Relaxed structures from a DFT study of these cases:
- tetrakis(dimethylamido)hafnium adsorbed on a full inhibitor layer of methoxytrimethylsilane (bound by SiMe3(OMe) → SiC4H11O* + ½ H2; 2.7 per nm²) on bare W(110)
- the reaction Hf(NMe2)4 → C8H23HfN4* + H* (by C-H scission; Hf(NMe2)4 = tetrakis(dimethylamido)hafnium) at a full inhibitor layer of methoxytrimethylsilane (bound by SiMe3(OMe) → SiC4H11O* + ½ H2; 2.7 per nm²) on bare W(110)
- the reaction [C4H11OSi]* + Hf(NMe2)4 → NMe2* + [C4H11OSi]Hf(NMe2)3* (Hf(NMe2)4 = tetrakis(dimethylamido)hafnium) at a full inhibitor layer of methoxytrimethylsilane (bound by SiMe3(OMe) → SiC4H11O* + ½ H2; 2.7 per nm²) on bare W(110)
- the reaction Hf(NMe2)4 → Hf(NMe2)3* + NMe2* (Hf(NMe2)4 = tetrakis(dimethylamido)hafnium) at a full inhibitor layer of methoxytrimethylsilane (bound by SiMe3(OMe) → SiC4H11O* + ½ H2; 2.7 per nm²) on bare W(110)
- tetrakis(dimethylamido)hafnium adsorbed on a full inhibitor layer of methoxytrimethylsilane (bound by SiMe3(OMe) → SiC4H11O* + ½ H2; 2.7 per nm²), less one molecule per cell, on bare W(110)
- the reaction Hf(NMe2)4 → C8H23HfN4* + H* (by C-H scission; Hf(NMe2)4 = tetrakis(dimethylamido)hafnium) at a full inhibitor layer of methoxytrimethylsilane (bound by SiMe3(OMe) → SiC4H11O* + ½ H2; 2.7 per nm²), less one molecule per cell, on bare W(110)

They can include metastable forms and reference structures, such as a clean host or a free molecule. Learned potentials proposed many of the starting structures, and made any amorphous part.

A slab (C24H68HfN4O4Si4W84), relaxed in r2SCAN+rVV10 with the first 42 atoms held:
189
Lattice="12.9382 0 0 -5.9863 11.47 0 0 0 32.5" pbc="T T F"
W 3.862 0.273 6
W 11.586 0.819 6
W 6.373 1.365 6
W 1.159 1.912 6
W 8.883 2.458 6
W 3.669 3.004 6
W -1.545 3.55 6
W 6.179 4.096 6
W 0.965 4.643 6
W 8.69 5.189 6
W 3.476 5.735 6
W -1.738 6.281 6
W 5.986 6.827 6
W 0.772 7.374 6
W 8.497 7.92 6
W 3.283 8.466 6
W -1.931 9.012 6
W 5.793 9.558 6
W 0.579 10.104 6
W -4.635 10.651 6
W 3.09 11.197 6
W 0 0 8.235
W 7.724 0.546 8.235
W 2.51 1.092 8.235
W 10.235 1.639 8.235
W 5.021 2.185 8.235
W -0.193 2.731 8.235
W 7.531 3.277 8.235
W 2.317 3.823 8.235
W 10.042 4.37 8.235
W 4.828 4.916 8.235
W -0.386 5.462 8.235
W 7.338 6.008 8.235
W 2.124 6.554 8.235
W -3.09 7.101 8.235
W 4.635 7.647 8.235
W -0.579 8.193 8.235
W 7.145 8.739 8.235
W 1.931 9.285 8.235
W -3.283 9.832 8.235
W 4.441 10.378 8.235
W -0.772 10.924 8.235
W 3.874 0.28 10.477
W 11.591 0.809 10.457
W 6.373 1.371 10.482
W 1.152 1.915 10.477
W 8.882 2.45 10.475
W 3.672 3.005 10.491
W -1.546 3.547 10.472
W 6.175 4.12 10.48
W 0.969 4.635 10.467
W 8.674 5.173 10.492
W 3.469 5.733 10.46
W -1.735 6.281 10.467
W 5.991 6.829 10.487
W 0.761 7.373 10.458
W 8.49 7.905 10.474
W 3.297 8.475 10.45
W -1.921 9.033 10.467
W 5.805 9.568 10.492
W 0.582 10.106 10.456
W -4.632 10.656 10.482
W 3.101 11.202 10.471
W 7.661 0.495 12.644
W 10.256 1.618 12.621
W -0.217 2.727 12.609
W 2.176 6.581 12.554
W -3.102 7.105 12.571
W 4.643 7.635 12.612
W 1.911 9.29 12.59
W -3.257 9.76 12.596
W 0.011 -0.001 12.712
W 2.537 1.079 12.659
W 4.996 2.23 12.666
W 7.608 3.263 12.734
W 2.259 3.818 12.685
W 10.1 4.414 12.678
W 4.842 4.909 12.668
W -0.429 5.479 12.667
W -0.506 8.174 12.682
W 7.108 8.77 12.688
W 4.386 10.344 12.686
W -0.804 10.934 12.738
W 7.351 6.035 12.782
C 8.6 1.798 14.113
N -0.346 6.833 14.44
C -2.403 10.969 14.447
H 2.783 0.368 14.55
H 7.902 0.946 14.517
H 4.523 2.621 14.63
C 4.888 3.701 14.594
H 1.657 6.163 14.637
H -3.044 10.027 14.638
H 7.033 9.18 14.736
C 7.08 10.317 14.681
H -2.064 4.543 14.806
H -2.398 6.764 14.912
H 9.21 1.945 15.01
H 5.875 3.721 15.047
Si 8.217 4.238 14.967
O 7.557 5.851 14.978
O 4.321 10.393 15.015
O 2.209 3.995 15.05
H 2.299 10.261 15.079
H -4.896 10.568 15.137
C 0.915 6.782 15.177
H 0.174 3.928 15.307
H 3.908 6.878 15.318
C -1.449 7.067 15.373
H 1.377 7.751 15.366
C 10.039 4.334 15.51
H 0.32 9.596 15.5
H 11.707 1.748 15.61
H 1.031 2.41 15.625
H -1.546 8.122 15.633
C 1.075 3.494 15.756
Si 3.673 4.409 15.774
H 8.551 7.485 15.756
C 3.143 10.161 15.77
Si 5.74 10.759 15.849
H 6.332 0.861 15.871
H 6.788 7.471 15.936
H 10.294 3.394 16.003
C 7.682 6.846 15.964
H 0.782 6.244 16.132
C 3.936 6.215 16.187
H 3.161 9.157 16.209
Si -1.847 11.272 16.183
H 10.076 5.122 16.266
H -1.321 6.479 16.295
H 5.163 2.054 16.358
C 5.474 1.03 16.524
C 11.652 1.053 16.451
H 4.939 6.276 16.624
C 0.266 9.597 16.601
H 3.044 10.914 16.564
C 7.604 3.671 16.706
H 7.71 2.591 16.819
H 1.126 3.755 16.818
H 2.032 0.825 16.937
H 6.57 3.933 16.934
H 7.774 6.376 16.949
H 3.227 6.568 16.943
H 10.715 1.226 16.992
H 0.533 8.609 16.977
O -1.117 9.867 16.993
H 0.913 10.368 17.016
H -0.468 1.266 17.146
C 2.668 0.022 17.319
H 5.581 8.657 17.251
H -3.933 10.588 17.339
C 5.676 9.73 17.431
H 3.293 2.616 17.545
C 3.616 3.655 17.512
H 8.241 4.139 17.466
H 5.773 0.955 17.576
H -3.22 7.66 17.807
H 4.605 3.711 17.978
H 6.593 9.903 18.003
H 2.936 4.236 18.144
H 8.23 8.545 18.117
H 4.844 10.037 18.072
H -0.704 5.227 18.178
H 2.951 0.276 18.346
H 1.437 6.418 18.361
C -3.879 8.026 18.612
H -2.16 5.942 18.878
Hf -1.257 9.009 18.917
C -1.08 5.855 18.999
N -0.438 7.157 19.002
H 1.084 11.443 19.009
H 8.656 7.139 19.118
C 0.999 7.013 19.176
H 1.5 7.986 19.183
N -3.153 8.896 19.52
H -0.888 5.318 19.939
C 0.893 11.157 20.044
H 1.241 6.505 20.12
H -4.779 10.104 20.085
N -0.163 10.175 20.124
C -3.987 9.49 20.535
H 1.831 10.766 20.464
H 6.623 0.601 20.597
H -4.474 8.726 21.156
H -3.393 10.134 21.187
H -1.141 8.9 21.501
C -0.387 9.702 21.482
H 0.53 9.286 21.924
H -0.757 10.5 22.14

A slab (C24H68HfN4O4Si4W84), relaxed in r2SCAN+rVV10 with the first 42 atoms held:
189
Lattice="12.9382 0 0 -5.9863 11.47 0 0 0 32.5" pbc="T T F"
W 3.862 0.273 6
W 11.586 0.819 6
W 6.373 1.365 6
W 1.159 1.912 6
W 8.883 2.458 6
W 3.669 3.004 6
W -1.545 3.55 6
W 6.179 4.096 6
W 0.965 4.643 6
W 8.69 5.189 6
W 3.476 5.735 6
W -1.738 6.281 6
W 5.986 6.827 6
W 0.772 7.374 6
W 8.497 7.92 6
W 3.283 8.466 6
W -1.931 9.012 6
W 5.793 9.558 6
W 0.579 10.104 6
W -4.635 10.651 6
W 3.09 11.197 6
W 0 0 8.235
W 7.724 0.546 8.235
W 2.51 1.092 8.235
W 10.235 1.639 8.235
W 5.021 2.185 8.235
W -0.193 2.731 8.235
W 7.531 3.277 8.235
W 2.317 3.823 8.235
W 10.042 4.37 8.235
W 4.828 4.916 8.235
W -0.386 5.462 8.235
W 7.338 6.008 8.235
W 2.124 6.554 8.235
W -3.09 7.101 8.235
W 4.635 7.647 8.235
W -0.579 8.193 8.235
W 7.145 8.739 8.235
W 1.931 9.285 8.235
W -3.283 9.832 8.235
W 4.441 10.378 8.235
W -0.772 10.924 8.235
W 3.29 8.473 10.449
W 3.859 0.279 10.471
W 11.594 0.807 10.457
W 6.378 1.38 10.468
W 1.155 1.915 10.476
W 8.89 2.451 10.461
W 3.673 3.01 10.486
W -1.541 3.554 10.476
W 6.172 4.116 10.48
W 0.964 4.636 10.471
W 8.678 5.178 10.491
W 3.467 5.726 10.462
W -1.727 6.29 10.487
W 5.988 6.826 10.487
W 0.759 7.365 10.46
W 8.491 7.907 10.479
W -1.931 9.029 10.488
W 5.803 9.562 10.492
W 0.564 10.096 10.472
W -4.648 10.645 10.471
W 3.105 11.196 10.463
W 2.155 6.578 12.548
W 7.705 0.486 12.628
W 2.51 1.092 12.607
W 10.261 1.613 12.614
W -0.223 2.728 12.615
W -3.135 7.056 12.597
W 4.642 7.612 12.609
W 1.942 9.283 12.583
W 0.018 0.005 12.699
W 4.975 2.187 12.678
W 7.612 3.235 12.687
W 2.243 3.83 12.698
W 10.099 4.421 12.683
W 4.821 4.893 12.667
W -0.416 5.492 12.708
W 7.099 8.74 12.692
W -3.211 9.805 12.658
W 4.398 10.339 12.678
W -0.743 10.986 12.688
W 7.327 5.984 12.791
W -0.518 8.175 12.769
H -4.045 8.425 13.683
C 8.609 1.795 14.11
C -1.597 9.824 14.249
H 7.902 0.966 14.524
N -0.227 6.757 14.519
C 4.881 3.73 14.611
H -1.133 8.858 14.606
C 7.019 10.288 14.633
H 4.862 2.599 14.722
H 1.938 6.604 14.676
H 6.919 9.145 14.691
H -2.194 4.571 14.871
H 9.268 1.92 14.975
H 5.841 4.028 15.02
Si 8.157 4.07 14.957
O 7.437 5.671 15.012
O 4.281 10.384 15.003
O 2.185 3.997 15.085
H 2.245 10.168 15.102
H -4.937 10.502 15.06
H 2.156 0.808 15.17
H -2.234 6.865 15.171
C 1.034 6.876 15.247
H 0.152 4.123 15.355
H 4.069 6.809 15.391
C 9.934 4.284 15.572
C -1.223 6.817 15.583
H 1.191 7.904 15.606
H 11.69 1.695 15.664
H 0.868 2.542 15.706
H 6.211 0.207 15.793
H 3.65 1.435 15.843
C 1.012 3.618 15.805
Si 3.658 4.355 15.821
H 8.685 7.091 15.813
C 3.117 10.081 15.763
Si -2.272 10.435 15.782
Si 5.708 10.706 15.842
C 2.922 0.635 15.94
H 6.946 7.432 15.907
C 7.702 6.65 15.987
H 10.27 3.367 16.055
H 1.038 6.196 16.113
H -1.045 7.709 16.207
H 3.184 9.066 16.165
H 9.902 5.068 16.333
H -1.145 5.951 16.251
C 3.991 6.147 16.258
H 6.643 2.598 16.357
H -4.276 9.113 16.412
C 11.656 0.981 16.491
C 7.436 3.31 16.572
H 3.01 10.803 16.582
H 4.963 6.145 16.766
C 5.995 0.095 16.862
H 2.43 0.714 16.918
H 1.101 3.889 16.863
C -3.308 9.293 16.879
H 7.67 6.207 16.991
H 3.257 6.547 16.964
H -2.879 8.303 17.05
O -0.973 10.514 17.028
H 10.744 1.152 17.072
H 8.225 2.789 17.124
H 5.444 8.552 17.104
H -0.432 1.169 17.155
H 7.021 4.078 17.236
H 5.59 1.027 17.258
C 5.689 9.586 17.358
H 0.909 11.295 17.41
C 3.661 3.58 17.548
H 3.208 2.593 17.615
H 6.673 9.587 17.836
H -3.557 9.776 17.84
H 4.7 3.5 17.883
H 1.286 8.591 17.885
H 4.967 9.925 18.107
H 3.148 4.236 18.258
H -3.063 6.116 18.334
H 2.41 9.808 18.498
H -0.661 5.635 18.557
C 1.661 9.065 18.802
Hf -1.27 9.414 18.848
H -3.718 7.599 19.044
N -1.609 7.432 19.149
C -2.937 6.842 19.151
H 4.433 0.717 19.28
C -0.607 6.4 19.346
H 0.399 6.82 19.339
H 2.186 8.291 19.38
N 0.584 9.675 19.56
H 2.721 0.872 19.686
C 3.67 0.425 20.012
H -3.122 6.308 20.094
N -2.41 10.449 20.125
H -0.751 5.889 20.308
H 1.762 11.204 20.414
C 1.072 10.401 20.711
H -4.408 10.385 20.81
H 3.948 0.886 20.97
C -3.405 10.029 21.087
H -3.434 8.941 21.156
H 0.241 10.845 21.26
H 1.619 9.739 21.397
H -3.181 10.426 22.086

A slab (C20H57HfN4O3Si3W84), relaxed in r2SCAN+rVV10 with the first 42 atoms held:
172
Lattice="12.9382 0 0 -5.9863 11.47 0 0 0 27.5" pbc="T T F"
W 3.862 0.273 6
W 11.586 0.819 6
W 6.373 1.365 6
W 1.159 1.912 6
W 8.883 2.458 6
W 3.669 3.004 6
W -1.545 3.55 6
W 6.179 4.096 6
W 0.965 4.643 6
W 8.69 5.189 6
W 3.476 5.735 6
W -1.738 6.281 6
W 5.986 6.827 6
W 0.772 7.374 6
W 8.497 7.92 6
W 3.283 8.466 6
W -1.931 9.012 6
W 5.793 9.558 6
W 0.579 10.104 6
W -4.635 10.651 6
W 3.09 11.197 6
W 0 0 8.235
W 7.724 0.546 8.235
W 2.51 1.092 8.235
W 10.235 1.639 8.235
W 5.021 2.185 8.235
W -0.193 2.731 8.235
W 7.531 3.277 8.235
W 2.317 3.823 8.235
W 10.042 4.37 8.235
W 4.828 4.916 8.235
W -0.386 5.462 8.235
W 7.338 6.008 8.235
W 2.124 6.554 8.235
W -3.09 7.101 8.235
W 4.635 7.647 8.235
W -0.579 8.193 8.235
W 7.145 8.739 8.235
W 1.931 9.285 8.235
W -3.283 9.832 8.235
W 4.441 10.378 8.235
W -0.772 10.924 8.235
W 3.87 0.286 10.466
W 11.592 0.806 10.458
W 6.378 1.386 10.473
W 1.156 1.911 10.477
W 8.887 2.456 10.477
W 3.674 3.016 10.488
W -1.548 3.54 10.466
W 6.176 4.122 10.485
W 0.969 4.64 10.465
W 8.677 5.179 10.498
W 3.466 5.729 10.472
W -1.741 6.277 10.462
W 5.986 6.828 10.487
W 0.769 7.378 10.453
W 8.489 7.901 10.477
W 3.289 8.472 10.464
W -1.934 9.019 10.466
W 5.8 9.563 10.494
W 0.576 10.109 10.463
W -4.637 10.644 10.476
W 3.1 11.196 10.472
W 7.692 0.501 12.63
W 2.511 1.075 12.609
W 10.262 1.607 12.624
W -0.213 2.695 12.61
W -0.367 5.487 12.586
W 2.131 6.575 12.603
W -3.061 7.125 12.599
W 4.617 7.609 12.618
W -0.573 8.187 12.627
W 1.904 9.268 12.61
W -3.242 9.83 12.601
W -0.762 10.951 12.648
W 4.983 2.187 12.661
W 7.629 3.27 12.722
W 2.256 3.833 12.713
W 10.125 4.421 12.69
W 4.842 4.899 12.678
W 7.106 8.742 12.668
W 4.389 10.345 12.699
W -5.97 11.458 12.717
W 7.369 6.035 12.787
C 8.592 1.801 14.119
H 7.874 0.992 14.546
C 4.926 3.646 14.583
C 7.057 10.254 14.642
H 4.91 2.51 14.694
H -2 4.682 14.663
H 7.091 9.116 14.701
Si 8.283 4.256 14.943
H 9.24 1.945 14.993
O 2.193 3.871 14.988
H 5.881 3.927 15.03
O 7.606 5.859 14.989
O 4.273 10.306 14.978
H 2.226 10.143 15.088
H -4.927 10.555 15.087
H -0.55 10.719 15.127
H 0.396 2.927 15.307
C 10.122 4.484 15.408
H 0.371 4.704 15.502
H -2.882 9.862 15.462
H 3.777 6.568 15.623
H 11.584 1.588 15.664
C 0.946 3.795 15.686
H -0.483 6.88 15.715
H 8.835 7.385 15.676
C 3.099 9.94 15.719
Si 3.648 4.105 15.823
H 0.306 8.449 15.795
Si 5.704 10.607 15.841
H 4.962 0.723 15.984
H 10.468 3.61 15.966
C 7.925 6.841 15.963
H 7.096 7.543 16.023
H 3.129 8.879 15.974
H -2.764 5.361 16.063
H 1.248 6.982 16.07
C -0.652 11.172 16.142
C 0.276 7.461 16.267
H -3.293 11.349 16.328
H 7.045 2.615 16.427
C 3.856 5.849 16.443
C 11.635 0.879 16.494
C -2.863 10.342 16.461
C 7.61 3.535 16.59
H 3.023 10.546 16.628
H 0.359 11.235 16.561
H 1.122 3.669 16.758
H 4.86 5.937 16.875
H 8.065 6.36 16.937
H 3.272 1.961 17.041
H 5.396 8.431 17.037
N -1.522 10.392 16.983
H 10.767 1.024 17.145
H -0.407 1.1 17.082
H 6.95 4.246 17.095
H -3.525 9.775 17.124
H 3.134 6.108 17.222
C 3.622 2.962 17.307
H 8.431 3.304 17.275
C 5.684 9.448 17.316
H 4.639 2.86 17.698
N -0.022 7.555 17.683
H -0.767 5.577 17.825
H 6.681 9.402 17.766
H 2.998 3.338 18.122
H 4.992 9.786 18.091
H 0.932 5.763 18.28
C -0.052 6.256 18.318
H -2.969 7.639 18.333
Hf -0.71 9.286 18.493
H 2.872 10.789 18.974
H 7.039 0.98 19.067
H 2.477 9.068 19.16
N 0.83 10.349 19.292
H -0.34 6.343 19.369
C -3.162 7.921 19.377
H -4.157 8.393 19.41
H 5.404 0.436 19.46
C 2.228 10.071 19.511
C 6.467 0.241 19.652
N -2.122 8.801 19.871
H -3.22 6.987 19.956
H 2.5 10.141 20.575
H 6.651 0.448 20.717
C -2.316 9.162 21.255
H -3.272 9.684 21.41
H -1.513 9.821 21.592
H -2.321 8.277 21.909

A slab (C20H57HfN4O3Si3W84), relaxed in r2SCAN+rVV10 with the first 42 atoms held:
172
Lattice="12.9382 0 0 -5.9863 11.47 0 0 0 27.5" pbc="T T F"
W 3.862 0.273 6
W 11.586 0.819 6
W 6.373 1.365 6
W 1.159 1.912 6
W 8.883 2.458 6
W 3.669 3.004 6
W -1.545 3.55 6
W 6.179 4.096 6
W 0.965 4.643 6
W 8.69 5.189 6
W 3.476 5.735 6
W -1.738 6.281 6
W 5.986 6.827 6
W 0.772 7.374 6
W 8.497 7.92 6
W 3.283 8.466 6
W -1.931 9.012 6
W 5.793 9.558 6
W 0.579 10.104 6
W -4.635 10.651 6
W 3.09 11.197 6
W 0 0 8.235
W 7.724 0.546 8.235
W 2.51 1.092 8.235
W 10.235 1.639 8.235
W 5.021 2.185 8.235
W -0.193 2.731 8.235
W 7.531 3.277 8.235
W 2.317 3.823 8.235
W 10.042 4.37 8.235
W 4.828 4.916 8.235
W -0.386 5.462 8.235
W 7.338 6.008 8.235
W 2.124 6.554 8.235
W -3.09 7.101 8.235
W 4.635 7.647 8.235
W -0.579 8.193 8.235
W 7.145 8.739 8.235
W 1.931 9.285 8.235
W -3.283 9.832 8.235
W 4.441 10.378 8.235
W -0.772 10.924 8.235
W 3.869 0.287 10.468
W 11.591 0.805 10.458
W 6.378 1.386 10.475
W 1.155 1.912 10.476
W 8.888 2.455 10.478
W 3.674 3.014 10.491
W -1.548 3.54 10.464
W 6.175 4.119 10.484
W 0.968 4.641 10.463
W 8.677 5.178 10.495
W 3.466 5.73 10.471
W -1.74 6.278 10.464
W 5.985 6.827 10.484
W 0.769 7.38 10.453
W 8.491 7.901 10.477
W 3.291 8.473 10.463
W -1.934 9.021 10.469
W 5.801 9.563 10.493
W 0.578 10.109 10.463
W -4.637 10.645 10.477
W 3.099 11.196 10.471
W 7.69 0.501 12.638
W 2.516 1.074 12.615
W 10.264 1.606 12.625
W -0.212 2.695 12.606
W -0.367 5.492 12.582
W 2.13 6.575 12.6
W -3.061 7.126 12.599
W 4.619 7.609 12.614
W -0.575 8.196 12.636
W 1.905 9.271 12.61
W -3.24 9.832 12.608
W -0.768 10.954 12.638
W 4.986 2.185 12.676
W 7.626 3.267 12.716
W 2.255 3.834 12.709
W 10.125 4.418 12.69
W 4.842 4.896 12.68
W 7.11 8.742 12.663
W 4.395 10.345 12.704
W -5.968 11.456 12.718
W 7.367 6.033 12.781
C 8.603 1.81 14.119
H 7.896 0.991 14.543
C 4.909 3.658 14.602
H -1.986 4.671 14.641
C 7.111 10.235 14.644
H 4.94 2.526 14.727
H 7.054 9.098 14.697
Si 8.285 4.271 14.927
H 9.219 1.968 15.012
O 2.161 3.879 14.971
H 5.853 3.982 15.043
O 7.607 5.874 14.966
O 4.316 10.304 14.969
H 2.27 10.148 15.121
H -4.857 10.465 15.108
H 0.322 3.011 15.26
C 10.127 4.498 15.384
H 0.37 4.787 15.47
H 11.589 1.609 15.613
H 3.776 6.576 15.574
H -0.626 7.019 15.65
H 8.84 7.403 15.632
C 0.904 3.852 15.653
C 3.156 9.869 15.702
Si 3.61 4.123 15.818
H 0.185 8.577 15.795
H 3.181 8.786 15.831
Si 5.746 10.629 15.831
H 0.461 11.356 15.789
C 7.942 6.852 15.938
H 10.465 3.634 15.963
H -2.756 5.39 16.017
H 1.106 7.087 16
H 7.109 7.549 16.025
C 0.14 7.57 16.224
H -1.066 10.671 16.326
H 7.045 2.662 16.429
C 3.796 5.877 16.414
C 11.664 0.912 16.451
C 7.609 3.582 16.579
C -0.257 11.354 16.623
H 5.289 0.89 16.677
H 1.06 3.709 16.725
H 3.111 10.368 16.673
H 4.768 5.971 16.912
H 8.111 6.366 16.903
H -0.374 1.155 17.024
H 3.25 1.98 17.012
H 10.801 1.048 17.111
H 6.947 4.305 17.065
H 3.024 6.159 17.135
H 5.437 8.48 17.076
C 3.545 2.991 17.305
H 8.425 3.361 17.273
C 5.71 9.507 17.332
H 8.097 0.613 17.624
N -0.153 7.608 17.639
H -4.081 8.695 17.619
H -0.958 5.649 17.738
H 4.538 2.928 17.762
H 6.696 9.484 17.804
H -3.692 11.097 17.754
N 0.34 10.954 17.884
H 2.856 3.339 18.079
H 0.767 5.759 18.117
H 4.998 9.86 18.083
C -0.196 6.286 18.22
C 7.302 0.429 18.365
H -3.052 7.582 18.535
H 6.851 1.409 18.581
C -3.53 8.565 18.564
Hf -0.532 9.312 18.698
N -2.548 9.611 18.74
C -3.165 10.92 18.708
H 3.571 0.238 18.822
H 7.77 0.064 19.283
H -0.429 6.338 19.288
H -4.273 8.558 19.376
H -3.904 11.042 19.515
H 1.981 8.676 19.643
C 1.54 8.687 20.65
N 0.13 9.022 20.591
H 1.711 7.69 21.084
H 2.113 9.411 21.248
H -1.547 9.278 21.808
C -0.489 9.03 21.895
H -0.407 8.05 22.389
H -0.019 9.767 22.564

A slab (C12H33O3Si3W84), relaxed in r2SCAN+rVV10 with the first 42 atoms held:
135
Lattice="12.9382 0 0 -5.9863 11.47 0 0 0 25" pbc="T T F"
W 3.862 0.273 6
W 11.586 0.819 6
W 6.373 1.365 6
W 1.159 1.912 6
W 8.883 2.458 6
W 3.669 3.004 6
W -1.545 3.55 6
W 6.179 4.096 6
W 0.965 4.643 6
W 8.69 5.189 6
W 3.476 5.735 6
W -1.738 6.281 6
W 5.986 6.827 6
W 0.772 7.374 6
W 8.497 7.92 6
W 3.283 8.466 6
W -1.931 9.012 6
W 5.793 9.558 6
W 0.579 10.104 6
W -4.635 10.651 6
W 3.09 11.197 6
W 0 0 8.235
W 7.724 0.546 8.235
W 2.51 1.092 8.235
W 10.235 1.639 8.235
W 5.021 2.185 8.235
W -0.193 2.731 8.235
W 7.531 3.277 8.235
W 2.317 3.823 8.235
W 10.042 4.37 8.235
W 4.828 4.916 8.235
W -0.386 5.462 8.235
W 7.338 6.008 8.235
W 2.124 6.554 8.235
W -3.09 7.101 8.235
W 4.635 7.647 8.235
W -0.579 8.193 8.235
W 7.145 8.739 8.235
W 1.931 9.285 8.235
W -3.283 9.832 8.235
W 4.441 10.378 8.235
W -0.772 10.924 8.235
W 3.871 0.288 10.463
W 11.588 0.806 10.456
W 6.38 1.385 10.474
W 1.153 1.913 10.474
W 8.885 2.455 10.481
W 3.673 3.012 10.487
W -1.549 3.541 10.465
W 6.176 4.114 10.485
W 0.968 4.644 10.464
W 8.677 5.178 10.497
W 3.468 5.727 10.474
W -1.737 6.279 10.466
W 5.987 6.827 10.482
W 0.772 7.38 10.457
W 8.492 7.901 10.474
W 3.292 8.472 10.467
W -1.933 9.02 10.466
W 5.8 9.562 10.49
W 0.576 10.108 10.465
W -4.639 10.645 10.471
W 3.098 11.195 10.474
W 7.682 0.504 12.639
W 2.517 1.079 12.602
W 10.255 1.607 12.626
W -0.215 2.695 12.601
W 4.872 4.91 12.648
W -0.363 5.492 12.59
W 2.13 6.579 12.611
W -3.051 7.129 12.598
W 4.627 7.612 12.621
W -0.569 8.193 12.643
W 1.904 9.271 12.617
W -3.238 9.833 12.599
W -0.767 10.953 12.632
W 4.975 2.2 12.702
W 7.618 3.284 12.734
W 2.259 3.837 12.706
W 10.127 4.415 12.689
W 7.111 8.744 12.652
W 4.397 10.345 12.703
W -5.969 11.459 12.708
W 7.376 6.041 12.787
C 8.579 1.808 14.124
H 7.861 1.006 14.557
C 4.962 3.422 14.609
H -1.956 4.577 14.63
C 7.14 10.225 14.62
H 5.1 4.548 14.718
H 7.023 9.092 14.676
Si 8.289 4.323 14.938
H 9.226 1.963 14.995
O 2.231 3.83 14.96
O 7.674 5.946 14.965
O 4.355 10.338 14.977
H 5.893 3.07 15.067
H -4.822 10.409 15.09
H 2.309 10.216 15.165
H 0.3 3.181 15.34
H 2.53 0.877 15.394
C 10.145 4.478 15.374
H 0.569 4.944 15.441
H 11.664 1.63 15.585
H 8.889 7.497 15.615
C 0.992 3.963 15.67
C 3.2 9.931 15.732
Si 3.554 3.111 15.758
Si 5.798 10.654 15.817
C 8.01 6.926 15.937
H 3.211 8.848 15.866
H 10.431 3.61 15.975
H -2.687 5.38 15.985
H 7.164 7.602 16.043
C 3.123 1.35 16.186
H 4.025 0.744 16.303
C 11.755 0.94 16.427
C 7.631 3.731 16.628
H 7.508 2.647 16.67
H 1.162 3.871 16.745
H 3.187 10.439 16.7
H 6.667 4.192 16.848
H 8.203 6.439 16.896
H -0.26 1.175 16.965
H 10.918 1.098 17.115
H 2.552 1.303 17.119
H 4.01 5.123 17.14
H 5.48 8.518 17.085
C 3.802 4.069 17.349
C 5.791 9.537 17.326
H 8.328 4.015 17.423
H 6.798 9.486 17.749
H 4.665 3.659 17.882
H 2.954 4.018 18.034
H 5.128 9.909 18.11
